Relaxed structures from a DFT study of interstitial Cu at the perfect screw dislocation in Ge (Fd-3m)

They can include metastable forms and reference structures, such as a clean host or a free molecule. Learned potentials proposed many of the starting structures, and made any amorphous part.

The defect in the dipole's cell (CuGe576, charge +1), relaxed in r2SCAN:
577
Lattice="21.2816 -19.7002 2.0054 20.7081 19.7002 -2.014 0 0 16.0607" pbc="T T T"
Ge 30.176 10.262 -1.015
Ge 27.842 9.494 -0.789
Ge 13.883 9.36 -0.693
Ge 25.508 6.254 -0.613
Ge 13.874 6.901 -0.648
Ge 16.198 10.208 -0.566
Ge 23.18 10.293 -0.579
Ge 25.491 13.596 -0.612
Ge 18.558 6.144 -0.494
Ge 20.871 6.993 -0.497
Ge 20.862 9.451 -0.525
Ge 16.196 12.669 -0.519
Ge 23.171 12.754 -0.515
Ge 18.51 13.514 -0.458
Ge 18.585 3.687 -0.366
Ge 18.488 15.972 -0.32
Ge 20.791 16.829 -0.308
Ge 20.718 19.284 -0.051
Ge 40.809 0.412 0.012
Ge 5.839 0.475 0.083
Ge 30.022 0.562 0.206
Ge 14.111 -2.935 0.352
Ge 27.684 -2.632 0.416
Ge 5.716 2.923 0.372
Ge 36.073 3.634 0.397
Ge 33.756 2.775 0.516
Ge 8.05 3.668 0.63
Ge 11.827 -6.29 0.735
Ge 11.834 -3.872 0.654
Ge 8.052 6.146 0.74
Ge 31.36 6.988 0.864
Ge 31.364 9.446 0.94
Ge 30.452 -9.401 1.028
Ge 30.457 -6.905 1.019
Ge 10.38 9.391 1.047
Ge 9.474 -6.978 1.074
Ge 10.373 6.929 1.104
Ge 29.008 6.301 1.19
Ge 32.791 -6.167 1.31
Ge 28.998 3.885 1.256
Ge 12.71 10.185 1.273
Ge 26.68 10.298 1.274
Ge 26.676 12.766 1.342
Ge 32.728 -3.695 1.443
Ge 7.065 -2.77 1.433
Ge 12.756 2.797 1.401
Ge 15.057 6.106 1.405
Ge 24.357 7.028 1.433
Ge 24.352 9.486 1.413
Ge 26.666 3.083 1.488
Ge 15.073 3.645 1.541
Ge 22.041 6.185 1.518
Ge 17.375 6.947 1.49
Ge 17.369 9.406 1.455
Ge 19.684 10.251 1.486
Ge 19.674 12.708 1.541
Ge 15.033 13.488 1.484
Ge 21.986 13.553 1.52
Ge 4.751 -3.636 1.561
Ge 22.06 3.727 1.637
Ge 35.076 -2.919 1.659
Ge 10.752 -0.565 1.663
Ge 26.537 0.675 1.73
Ge 19.757 2.869 1.676
Ge 21.952 16.01 1.669
Ge 34.969 -0.469 1.908
Ge 24.339 -0.335 1.896
Ge 12.97 0.369 1.949
Ge 19.827 0.415 1.943
Ge 17.53 -0.446 2.011
Ge 2.291 0.444 1.988
Ge 37.297 0.385 2.002
Ge 6.973 -0.337 2.113
Ge 22.118 -3.69 2.229
Ge 17.582 -2.902 2.248
Ge 24.375 -2.801 2.175
Ge 20.04 -16.832 2.275
Ge 22.346 -15.978 2.296
Ge 22.322 -13.519 2.43
Ge 19.942 -6.998 2.422
Ge 22.252 -6.145 2.43
Ge 15.279 -3.75 2.364
Ge 37.255 2.835 2.356
Ge 4.544 3.74 2.386
Ge 17.657 -12.759 2.47
Ge 24.639 -12.679 2.511
Ge 17.644 -10.299 2.519
Ge 24.64 -10.216 2.543
Ge 19.961 -9.457 2.475
Ge 15.298 -6.206 2.508
Ge 15.336 -13.599 2.562
Ge 26.976 -6.912 2.639
Ge 10.623 -2.89 2.601
Ge 32.562 3.658 2.648
Ge 12.989 -9.487 2.726
Ge 26.963 -9.378 2.695
Ge 12.988 -7.038 2.73
Ge 30.124 0.601 2.838
Ge 9.202 3.007 2.765
Ge 32.553 6.124 2.791
Ge 27.854 -2.544 2.936
Ge 9.103 0.597 3.044
Ge 30.179 10.273 3.007
Ge 29.335 -6.215 3.094
Ge 8.3 -6.124 3.155
Ge 30.217 3.006 3.168
Ge 11.558 6.103 3.19
Ge 34.005 -7.06 3.301
Ge 8.314 -3.65 3.277
Ge 11.556 3.635 3.315
Ge 27.851 7.03 3.265
Ge 13.877 9.39 3.33
Ge 27.848 9.49 3.26
Ge 25.523 6.231 3.445
Ge 13.88 6.925 3.376
Ge 23.173 10.288 3.439
Ge 25.484 13.584 3.392
Ge 18.547 6.139 3.519
Ge 20.862 6.987 3.518
Ge 20.856 9.445 3.49
Ge 16.198 10.217 3.451
Ge 16.196 12.676 3.501
Ge 23.166 12.747 3.498
Ge 36.312 -3.751 3.627
Ge 31.844 -2.903 3.635
Ge 3.546 -2.832 3.631
Ge 27.896 -0.178 3.561
Ge 16.261 2.823 3.606
Ge 18.572 3.679 3.647
Ge 25.535 3.777 3.55
Ge 18.507 13.524 3.562
Ge 38.612 -2.9 3.709
Ge 23.231 2.92 3.665
Ge 18.48 15.983 3.705
Ge 20.782 16.835 3.716
Ge 29.649 -3.894 3.888
Ge 38.538 -0.442 3.949
Ge 23.272 0.464 3.919
Ge 3.377 -0.388 3.985
Ge 20.993 -0.407 3.978
Ge 16.301 0.377 3.967
Ge 33.956 0.387 4.045
Ge 40.839 0.411 3.995
Ge 20.695 19.289 3.994
Ge 25.715 -3.622 4.132
Ge 13.984 -0.486 4.084
Ge 5.635 0.461 4.064
Ge 21.039 -2.862 4.24
Ge 23.521 -16.804 4.275
Ge 18.862 -16.02 4.317
Ge 18.741 -3.725 4.28
Ge 21.152 -12.714 4.447
Ge 18.783 -6.182 4.423
Ge 14.107 -2.934 4.369
Ge 31.734 -0.538 4.362
Ge 5.712 2.923 4.39
Ge 36.075 3.658 4.43
Ge 18.834 -13.559 4.457
Ge 25.808 -13.505 4.52
Ge 21.141 -10.252 4.485
Ge 16.48 -9.481 4.543
Ge 23.463 -9.41 4.529
Ge 16.471 -7.023 4.504
Ge 23.446 -6.945 4.469
Ge 14.172 -12.776 4.618
Ge 25.77 -6.087 4.559
Ge 11.775 -3.684 4.631
Ge 33.756 2.818 4.571
Ge 28.131 -12.7 4.703
Ge 14.167 -10.322 4.683
Ge 28.145 -10.246 4.726
Ge 11.781 -6.162 4.738
Ge 7.992 3.854 4.689
Ge 8.008 6.271 4.776
Ge 31.364 6.954 4.869
Ge 31.358 9.421 4.95
Ge 30.508 -9.583 5.053
Ge 30.543 -7.166 5.059
Ge 9.467 -6.961 5.103
Ge 10.374 6.914 5.145
Ge 10.402 9.357 5.115
Ge 29.049 6.148 5.215
Ge 32.868 -6.329 5.319
Cu 27.823 -3.179 5.313
Ge 29.066 3.663 5.302
Ge 12.72 10.18 5.332
Ge 26.661 10.322 5.288
Ge 7.071 -2.812 5.415
Ge 15.053 6.091 5.422
Ge 24.344 9.487 5.432
Ge 26.657 12.777 5.362
Ge 33.055 -3.908 5.481
Ge 12.761 2.761 5.451
Ge 26.744 2.88 5.518
Ge 22.033 6.184 5.533
Ge 17.371 6.942 5.507
Ge 24.345 7.029 5.454
Ge 17.367 9.404 5.472
Ge 19.684 10.251 5.501
Ge 15.044 13.48 5.519
Ge 21.992 13.559 5.534
Ge 4.753 -3.656 5.563
Ge 15.077 3.625 5.561
Ge 19.677 12.711 5.556
Ge 35.264 -2.929 5.696
Ge 9.067 0.55 5.685
Ge 19.748 2.871 5.687
Ge 22.054 3.726 5.652
Ge 21.96 16.019 5.684
Ge 26.86 0.395 5.759
Ge 24.515 -0.374 5.914
Ge 19.809 0.416 5.929
Ge 35.199 -0.461 5.951
Ge 6.852 -0.386 5.978
Ge 17.528 -0.449 5.974
Ge 37.454 0.393 6.022
Ge 12.846 0.326 6.113
Ge 2.288 0.442 6.057
Ge 22.287 -3.691 6.24
Ge 24.634 -2.818 6.227
Ge 20.048 -16.835 6.284
Ge 22.354 -15.989 6.305
Ge 17.573 -2.903 6.258
Ge 22.328 -13.529 6.442
Ge 19.956 -6.988 6.44
Ge 22.275 -6.145 6.449
Ge 15.272 -3.755 6.385
Ge 37.286 2.835 6.364
Ge 4.54 3.742 6.399
Ge 17.663 -12.746 6.49
Ge 24.643 -12.692 6.523
Ge 17.654 -10.287 6.536
Ge 19.972 -9.447 6.493
Ge 15.297 -6.212 6.516
Ge 15.345 -13.583 6.591
Ge 24.634 -10.233 6.553
Ge 26.969 -6.958 6.632
Ge 9.202 2.87 6.636
Ge 12.98 -9.492 6.71
Ge 26.962 -9.426 6.697
Ge 12.976 -7.032 6.694
Ge 32.52 3.643 6.704
Ge 29.538 -3.934 6.755
Ge 10.618 -3.019 6.763
Ge 32.529 6.119 6.82
Ge 29.346 -6.34 6.99
Ge 31.737 -0.628 6.995
Ge 30.174 10.254 7.015
Ge 10.72 -0.613 7.051
Ge 8.277 -6.121 7.181
Ge 11.54 6.083 7.22
Ge 27.842 7.026 7.223
Ge 27.841 9.48 7.24
Ge 8.27 -3.652 7.326
Ge 31.765 -3.043 7.338
Ge 30.208 2.873 7.346
Ge 11.516 3.617 7.314
Ge 34.016 -7.066 7.376
Ge 25.535 6.177 7.423
Ge 13.875 6.892 7.393
Ge 13.889 9.348 7.353
Ge 25.487 13.598 7.42
Ge 25.555 3.705 7.531
Ge 18.552 6.148 7.537
Ge 20.865 6.994 7.535
Ge 20.858 9.454 7.507
Ge 16.2 10.204 7.474
Ge 23.174 10.3 7.455
Ge 16.202 12.664 7.527
Ge 23.167 12.76 7.519
Ge 3.565 -2.834 7.639
Ge 16.275 2.832 7.631
Ge 18.512 13.515 7.582
Ge 36.359 -3.765 7.696
Ge 23.235 2.894 7.661
Ge 18.579 3.69 7.664
Ge 18.502 15.972 7.741
Ge 20.798 16.833 7.74
Ge 38.637 -2.9 7.768
Ge 27.887 -0.436 7.919
Ge 33.867 0.326 7.908
Ge 23.283 0.436 7.884
Ge 3.518 -0.386 8.009
Ge 20.98 -0.415 7.956
Ge 38.54 -0.446 8.02
Ge 16.436 0.387 7.97
Ge 40.819 0.416 8.041
Ge 20.719 19.288 7.984
Ge 14.18 -0.468 8.062
Ge 5.836 0.476 8.114
Ge 21.093 -2.869 8.218
Ge 23.515 -16.8 8.301
Ge 18.881 -16.009 8.329
Ge 18.772 -3.722 8.268
Ge 25.779 -3.677 8.337
Ge 30.069 0.551 8.31
Ge 18.781 -6.18 8.435
Ge 14.098 -2.932 8.38
Ge 5.713 2.925 8.404
Ge 36.079 3.632 8.431
Ge 18.845 -13.554 8.469
Ge 25.809 -13.501 8.546
Ge 21.158 -12.714 8.458
Ge 21.146 -10.256 8.499
Ge 23.464 -9.419 8.543
Ge 16.464 -7.024 8.519
Ge 23.453 -6.96 8.482
Ge 28.12 -2.867 8.49
Ge 14.153 -12.768 8.638
Ge 16.476 -9.483 8.558
Ge 25.777 -6.133 8.582
Ge 33.765 2.765 8.555
Ge 14.148 -10.3 8.697
Ge 11.824 -3.874 8.682
Ge 8.047 3.67 8.664
Ge 28.123 -12.672 8.771
Ge 28.132 -10.22 8.772
Ge 11.823 -6.293 8.765
Ge 8.048 6.149 8.777
Ge 31.353 6.974 8.895
Ge 31.359 9.435 8.97
Ge 30.487 -9.517 9.066
Ge 30.513 -7.072 9.058
Ge 9.471 -6.985 9.105
Ge 10.375 9.39 9.123
Ge 29 6.278 9.22
Ge 10.368 6.929 9.165
Ge 32.811 -6.202 9.332
Ge 28.993 3.856 9.288
Ge 12.708 10.18 9.315
Ge 26.679 10.293 9.299
Ge 12.753 2.799 9.443
Ge 15.056 6.105 9.445
Ge 24.361 7.01 9.44
Ge 24.354 9.473 9.43
Ge 26.676 12.762 9.369
Ge 32.832 -3.723 9.474
Ge 7.059 -2.768 9.465
Ge 26.717 2.901 9.549
Ge 22.043 6.175 9.539
Ge 17.373 6.947 9.524
Ge 17.369 9.405 9.494
Ge 19.683 10.252 9.52
Ge 15.023 13.483 9.524
Ge 4.746 -3.634 9.594
Ge 15.071 3.645 9.576
Ge 19.674 12.71 9.58
Ge 21.984 13.56 9.554
Ge 35.146 -2.938 9.683
Ge 10.748 -0.564 9.691
Ge 19.756 2.864 9.696
Ge 22.063 3.715 9.655
Ge 21.956 16.015 9.713
Ge 26.637 0.423 9.831
Ge 34.999 -0.487 9.938
Ge 17.529 -0.449 10.03
Ge 24.369 -0.395 9.952
Ge 2.293 0.448 10.022
Ge 12.964 0.371 9.983
Ge 19.828 0.409 9.958
Ge 37.313 0.383 10.032
Ge 6.971 -0.335 10.145
Ge 20.045 -16.83 10.306
Ge 22.35 -15.977 10.327
Ge 22.24 -3.698 10.272
Ge 17.583 -2.906 10.253
Ge 24.553 -2.84 10.275
Ge 15.277 -3.753 10.378
Ge 37.261 2.831 10.388
Ge 4.546 3.747 10.419
Ge 22.323 -13.519 10.461
Ge 17.659 -12.759 10.501
Ge 24.637 -12.681 10.541
Ge 17.648 -10.298 10.549
Ge 19.967 -9.457 10.504
Ge 19.953 -6.997 10.45
Ge 15.297 -6.209 10.535
Ge 22.269 -6.154 10.458
Ge 15.338 -13.6 10.594
Ge 24.635 -10.221 10.572
Ge 10.616 -2.89 10.629
Ge 26.952 -9.381 10.726
Ge 26.959 -6.923 10.657
Ge 32.549 3.646 10.685
Ge 12.985 -9.493 10.755
Ge 12.985 -7.043 10.759
Ge 29.332 -3.674 10.765
Ge 9.202 3.01 10.797
Ge 32.546 6.115 10.823
Ge 29.299 -6.146 10.933
Ge 30.087 0.592 10.951
Ge 30.176 10.271 11.035
Ge 9.102 0.6 11.074
Ge 8.299 -6.126 11.184
Ge 30.195 3.006 11.216
Ge 11.553 6.113 11.24
Ge 33.997 -7.066 11.339
Ge 8.311 -3.652 11.305
Ge 27.845 7.027 11.288
Ge 27.846 9.487 11.285
Ge 11.554 3.641 11.36
Ge 25.521 6.214 11.444
Ge 13.879 6.93 11.414
Ge 13.872 9.395 11.371
Ge 25.488 13.584 11.419
Ge 31.628 -2.917 11.467
Ge 25.528 3.757 11.535
Ge 18.55 6.135 11.546
Ge 20.865 6.983 11.54
Ge 20.86 9.442 11.515
Ge 16.195 10.217 11.489
Ge 23.175 10.288 11.455
Ge 16.186 12.677 11.539
Ge 23.169 12.746 11.522
Ge 16.262 2.819 11.633
Ge 18.499 13.524 11.598
Ge 36.285 -3.759 11.692
Ge 3.549 -2.828 11.669
Ge 23.224 2.908 11.682
Ge 18.572 3.675 11.669
Ge 38.591 -2.905 11.764
Ge 27.941 -0.343 11.822
Ge 18.465 15.983 11.751
Ge 20.772 16.835 11.756
Ge 23.257 0.454 11.936
Ge 3.379 -0.385 12.018
Ge 20.979 -0.412 11.993
Ge 38.537 -0.447 11.987
Ge 16.299 0.373 11.989
Ge 40.838 0.41 12.03
Ge 20.694 19.289 12.029
Ge 13.982 -0.491 12.109
Ge 33.964 0.374 12.061
Ge 5.636 0.467 12.097
Ge 21.019 -2.87 12.219
Ge 23.524 -16.8 12.307
Ge 18.866 -16.02 12.349
Ge 18.727 -3.731 12.277
Ge 31.749 -0.575 12.336
Ge 18.782 -6.187 12.447
Ge 25.725 -3.64 12.371
Ge 14.104 -2.938 12.387
Ge 5.714 2.93 12.422
Ge 18.835 -13.561 12.488
Ge 21.151 -12.716 12.478
Ge 21.14 -10.255 12.517
Ge 16.469 -7.028 12.531
Ge 23.447 -6.951 12.499
Ge 36.069 3.651 12.458
Ge 25.809 -13.496 12.553
Ge 14.167 -12.783 12.648
Ge 16.478 -9.486 12.572
Ge 23.459 -9.413 12.562
Ge 25.767 -6.104 12.605
Ge 28.033 -2.759 12.586
Ge 33.749 2.806 12.598
Ge 28.13 -12.683 12.737
Ge 14.163 -10.328 12.713
Ge 11.773 -3.685 12.654
Ge 7.995 3.863 12.72
Ge 28.13 -10.225 12.757
Ge 11.779 -6.163 12.766
Ge 8.005 6.284 12.804
Ge 31.358 6.961 12.898
Ge 30.46 -6.968 13.036
Ge 31.357 9.426 12.979
Ge 30.454 -9.438 13.058
Ge 9.465 -6.963 13.13
Ge 10.359 9.456 13.124
Ge 29.041 6.168 13.247
Ge 10.354 6.983 13.165
Ge 32.822 -6.298 13.327
Ge 29.034 3.692 13.336
Ge 26.663 10.323 13.314
Ge 32.802 -3.881 13.445
Ge 7.077 -2.811 13.445
Ge 24.344 9.493 13.445
Ge 12.698 10.213 13.355
Ge 26.661 12.778 13.39
Ge 12.769 2.753 13.48
Ge 15.058 6.089 13.451
Ge 17.377 6.938 13.536
Ge 24.34 7.041 13.453
Ge 17.372 9.4 13.5
Ge 19.689 10.247 13.528
Ge 15.014 13.493 13.545
Ge 4.762 -3.656 13.594
Ge 26.684 2.98 13.552
Ge 15.083 3.622 13.592
Ge 22.032 6.187 13.555
Ge 19.681 12.707 13.583
Ge 21.996 13.554 13.561
Ge 35.088 -2.933 13.694
Ge 9.071 0.553 13.714
Ge 19.743 2.87 13.709
Ge 22.046 3.73 13.667
Ge 21.968 16.015 13.71
Ge 26.756 0.545 13.785
Ge 24.456 -0.362 13.947
Ge 19.795 0.415 13.945
Ge 17.518 -0.452 13.997
Ge 35.176 -0.467 13.984
Ge 6.856 -0.384 14.007
Ge 12.853 0.321 14.144
Ge 2.288 0.444 14.09
Ge 37.437 0.382 14.054
Ge 24.42 -2.819 14.232
Ge 20.048 -16.837 14.316
Ge 22.354 -15.987 14.338
Ge 22.147 -3.692 14.259
Ge 17.559 -2.906 14.265
Ge 15.263 -3.759 14.401
Ge 37.277 2.827 14.392
Ge 4.543 3.747 14.431
Ge 22.327 -13.528 14.475
Ge 17.658 -12.752 14.52
Ge 19.964 -9.452 14.523
Ge 19.948 -6.995 14.471
Ge 15.296 -6.215 14.542
Ge 22.26 -6.146 14.475
Ge 15.339 -13.589 14.621
Ge 24.642 -12.685 14.557
Ge 17.647 -10.293 14.566
Ge 24.63 -10.226 14.589
Ge 12.979 -9.491 14.739
Ge 26.956 -9.412 14.737
Ge 12.976 -7.032 14.722
Ge 26.942 -6.944 14.667
Ge 9.205 2.873 14.662
Ge 32.507 3.648 14.725
Ge 29.216 -3.627 14.849
Ge 10.627 -3.018 14.793
Ge 32.525 6.123 14.846
Ge 29.249 -6.105 14.973
Ge 31.713 -0.606 14.972
Ge 10.724 -0.611 15.082
Ge 8.28 -6.12 15.21
Ge 11.539 6.097 15.22
Ge 11.518 3.626 15.327
Ge 27.838 7.046 15.256
Ge 33.977 -7.029 15.395
Ge 8.278 -3.652 15.355
Ge 31.578 -3 15.368
Ge 30.187 2.896 15.363
Ge 25.498 3.817 15.542
Ge 36.252 -3.75 15.698
Ge 3.571 -2.835 15.666
Ge 16.282 2.829 15.662
Ge 23.21 2.925 15.689
Ge 38.566 -2.901 15.787
Ge 27.742 -0.239 15.904
Ge 33.836 0.337 15.929
Ge 23.231 0.469 15.902
Ge 3.521 -0.387 16.038
Ge 20.941 -0.404 15.984
Ge 16.443 0.383 16.002
Ge 14.187 -0.473 16.094
Ge 38.524 -0.447 16.053
Ge 20.994 -2.86 16.238
Ge 23.516 -16.798 16.333
Ge 18.708 -3.723 16.297
Ge 25.511 -3.666 16.28
Ge 18.873 -16.016 16.359
Ge 18.84 -13.559 16.499
Ge 21.153 -12.716 16.489
Ge 21.139 -10.258 16.531
Ge 16.458 -7.027 16.55
Ge 23.439 -6.957 16.52
Ge 18.77 -6.181 16.464
Ge 25.812 -13.494 16.577
Ge 16.471 -9.485 16.589
Ge 23.455 -9.417 16.579
Ge 25.754 -6.108 16.615
Ge 14.149 -12.768 16.667
Ge 14.144 -10.3 16.726
Ge 28.128 -12.663 16.803
Ge 28.133 -10.207 16.799
